Relaxed surfaces of RhTe2 (P-3m1)

Miller indices refer to the conventional cell with roughly a = 4.0 Å, c = 5.4 Å. A slab's termination, or an adsorbate's site, needn't be the most stable one. Unless it was free, the lattice is the bulk crystal's, which may come from another functional.

A (0001) slab (2 Rh and 4 Te atoms), relaxed in RPBE:
6
Lattice="3.9371 0 0 -1.9686 3.4097 0 0 0 22.6601" pbc="T T F"
Te 1.969 1.137 7.056
Rh 0 0 8.494
Te 0 2.273 9.89
Te 1.969 1.137 12.77
Rh 0 0 14.166
Te 0 2.273 15.604

A (0001) slab with H added as an adsorbate (1 H, 6 Rh and 12 Te atoms), relaxed in RPBE with the first 9 atoms held:
19
Lattice="0 6.8193 0 -5.9057 3.4097 0 0 0 22.6601" pbc="T T F"
Te -1.969 1.137 5.806
Te -3.937 4.546 5.806
Te 0 4.546 5.806
Rh 0 0 7.244
Rh -1.969 3.41 7.244
Rh -3.937 6.819 7.244
Te -3.937 2.273 8.64
Te 0 2.273 8.64
Te -1.969 5.683 8.64
Te -1.974 1.141 11.573
Te -3.932 4.551 11.573
Te 0 4.558 11.573
Rh -2.032 3.452 13.013
Rh 0 6.754 13.012
Rh -3.874 6.862 13.013
Te 0 2.279 14.235
Te -3.938 2.28 14.465
Te -1.968 5.689 14.465
H 0 2.273 15.955

A (0001) slab with H added as an adsorbate (1 H, 6 Rh and 12 Te atoms), relaxed in RPBE with the first 9 atoms held:
19
Lattice="0 6.8193 0 -5.9057 3.4097 0 0 0 22.6601" pbc="T T F"
Te -1.969 1.137 5.806
Te -3.937 4.546 5.806
Te 0 4.546 5.806
Rh 0 0 7.244
Rh -1.969 3.41 7.244
Rh -3.937 6.819 7.244
Te -3.937 2.273 8.64
Te 0 2.273 8.64
Te -1.969 5.683 8.64
Te -1.921 1.122 11.575
Te -3.985 4.532 11.575
Te 0 4.616 11.576
Rh -1.969 3.423 12.91
Rh -3.937 6.833 12.91
Rh 0 0.015 13.187
Te -3.814 2.215 14.412
Te 0 2.432 14.414
Te -2.092 5.625 14.412
H 0 0.028 14.763

A (0001) slab with OH added as an adsorbate (1 H, 1 O, 6 Rh and 12 Te atoms), relaxed in RPBE with the first 9 atoms held:
20
Lattice="0 6.8193 0 -5.9057 3.4097 0 0 0 22.6601" pbc="T T F"
Te -1.969 1.137 5.806
Te -3.937 4.546 5.806
Te 0 4.546 5.806
Rh 0 0 7.244
Rh -1.969 3.41 7.244
Rh -3.937 6.819 7.244
Te -3.937 2.273 8.64
Te 0 2.273 8.64
Te -1.969 5.683 8.64
Te -3.938 4.505 11.585
Te 0 4.513 11.566
Te -1.968 7.924 11.568
Rh -1.904 3.408 13.033
Rh -3.935 6.722 13.024
Rh -0.069 6.818 13.032
Te -3.944 9.049 14.174
Te -1.976 5.65 14.479
Te -5.896 5.651 14.474
O -3.973 8.866 16.211
H -4.02 2.943 16.593

A (0001) slab with OH added as an adsorbate (1 H, 1 O, 6 Rh and 12 Te atoms), relaxed in RPBE with the first 9 atoms held:
20
Lattice="0 6.8193 0 -5.9057 3.4097 0 0 0 22.6601" pbc="T T F"
Te -1.969 1.137 5.806
Te -3.937 4.546 5.806
Te 0 4.546 5.806
Rh 0 0 7.244
Rh -1.969 3.41 7.244
Rh -3.937 6.819 7.244
Te -3.937 2.273 8.64
Te 0 2.273 8.64
Te -1.969 5.683 8.64
Te -4.047 4.471 11.461
Te -0.05 4.596 11.661
Te -1.939 7.858 11.683
Rh -2.067 3.411 12.933
Rh -3.977 6.71 12.947
Rh -5.754 3.465 13.09
Te -0.109 2.389 14.436
Te -3.845 8.927 14.438
Te -2.746 5.218 14.677
O -0.879 6.092 15.002
H -0.98 6.856 15.609
